Relaxed crystal structures

CaIn2Bi (P4mm), relaxed in r2SCAN+rVV10:
{"group": "P4mm", "cell": {"a": 4.543, "c": 5.455}, "sites": [["Ca", "1a", 0, 0, 0.038], ["In", "2c", 0.5, 0, 0.4938], ["Bi", "1b", 0.5, 0.5, 0.9219]]}

La4Bi2Te (I4/mmm), relaxed in PBEsol:
{"group": "I4/mmm", "cell": {"a": 4.593, "c": 44.414}, "sites": [["La", "4c", 0, 0.5, 0], ["La", "4e", 0, 0, 0.427], ["La", "4e", 0, 0, 0.138], ["La", "4e", 0, 0, 0.2854], ["Bi", "4e", 0, 0, 0.058], ["Bi", "4e", 0, 0, 0.2117], ["Te", "4e", 0, 0, 0.3569]]}
